Relaxed point defects in RbS2Y2As (P-3m1)

Each is one defect in a periodic cell, named by the atoms that it adds and removes. Nearby atoms may have rearranged, and its site needn't be the most stable one. Unless it was free, the lattice is the bulk crystal's, which may come from another functional.

One S vacancy (As12Rb12S23Y24, net moment 1 μB), relaxed in r2SCAN:
71
Lattice="0 0 11.0172 12.2714 7.0849 0 -12.2714 7.0849 0" pbc="T T T"
S -4.06 2.346 2.346
S 4.06 2.346 2.346
S -10.228 5.938 2.346
S -6.126 5.898 2.344
S -2.017 5.886 2.346
S 2.017 5.886 2.346
S 6.126 5.898 2.344
S 10.228 5.938 2.346
S -4.09 9.447 2.335
S 4.09 9.447 2.335
S 0 9.458 2.344
Y -4.081 4.718 3.799
Y 4.081 4.718 3.799
Y -6.118 8.261 3.793
Y -2.05 8.283 3.793
Y 2.05 8.283 3.793
Y 6.118 8.261 3.793
Y -4.103 11.795 3.793
Y 0 11.819 3.799
Y 4.103 11.795 3.793
Y 0 4.843 3.886
Y -10.122 8.206 3.886
Y 10.122 8.206 3.886
As 0 0.014 5.49
As -6.131 3.541 5.504
As -2.033 3.535 5.49
As 2.033 3.535 5.49
As 6.131 3.541 5.504
As -8.162 7.074 5.524
As -4.087 7.082 5.504
As 0 7.107 5.524
As 4.087 7.082 5.504
As 8.162 7.074 5.524
As -2.044 10.632 5.504
As 2.044 10.632 5.504
Y 0 2.362 7.211
Y -6.12 5.895 7.226
Y -2.049 5.909 7.229
Y 2.049 5.909 7.229
Y 6.12 5.895 7.226
Y -8.175 9.447 7.229
Y -4.09 9.447 7.214
Y 4.09 9.447 7.214
Y 8.175 9.447 7.229
Y 0 9.464 7.226
Y -2.048 12.983 7.229
Y 2.048 12.983 7.229
S -2.043 1.182 8.679
S 2.043 1.182 8.679
S -8.177 4.722 8.667
S -4.079 4.716 8.68
S 0 4.72 8.679
S 4.079 4.716 8.68
S 8.177 4.722 8.667
S -6.133 8.263 8.667
S -2.044 8.269 8.667
S 2.044 8.269 8.667
S 6.133 8.263 8.667
S 0 11.822 8.68
Rb -2.059 3.55 10.991
Rb 2.059 3.55 10.991
Rb -8.163 7.075 11.013
Rb -4.083 7.086 11.015
Rb 0 7.106 11.013
Rb 4.083 7.086 11.015
Rb 8.163 7.075 11.013
Rb -6.138 10.62 11.015
Rb -2.05 10.633 11.015
Rb 2.05 10.633 11.015
Rb 6.138 10.62 11.015
Rb 0 14.154 10.991
